Relaxed crystal structures

Sc2Mn12Si7 (P-6), relaxed in r2SCAN:
{"group": "P-6", "cell": {"a": 9.75, "c": 3.596}, "sites": [["Sc", "1a", 0, 0, 0], ["Sc", "1d", "1/3", "2/3", 0.5], ["Mn", "3j", 0.1017, 0.3822, 0], ["Mn", "3j", 0.388, 0.2157, 0], ["Mn", "3k", 0.0502, 0.7653, 0.5], ["Mn", "3k", 0.5387, 0.1103, 0.5], ["Si", "1e", "2/3", "1/3", 0], ["Si", "3j", 0.0847, 0.618, 0], ["Si", "3k", 0.2438, 0.0394, 0.5]]}

CeMn2Si2 (I4/mmm), relaxed in r2SCAN:
{"group": "I4/mmm", "cell": {"a": 4.134, "c": 10.425}, "sites": [["Ce", "2a", 0, 0, 0], ["Mn", "4d", 0, 0.5, 0.25], ["Si", "4e", 0, 0, 0.3827]]}

ScMnSi (Pnma), relaxed in r2SCAN:
{"group": "Pnma", "cell": {"a": 6.629, "b": 3.896, "c": 7.681}, "sites": [["Sc", "4c", 0.0283, 0.25, 0.1803], ["Mn", "4c", 0.1401, 0.25, 0.5612], ["Si", "4c", 0.267, 0.25, 0.8761]]}

UMn2Si2 (I4/mmm), relaxed in r2SCAN:
{"group": "I4/mmm", "cell": {"a": 4.004, "c": 10.366}, "sites": [["U", "2a", 0, 0, 0], ["Mn", "4d", 0, 0.5, 0.25], ["Si", "4e", 0, 0, 0.3858]]}
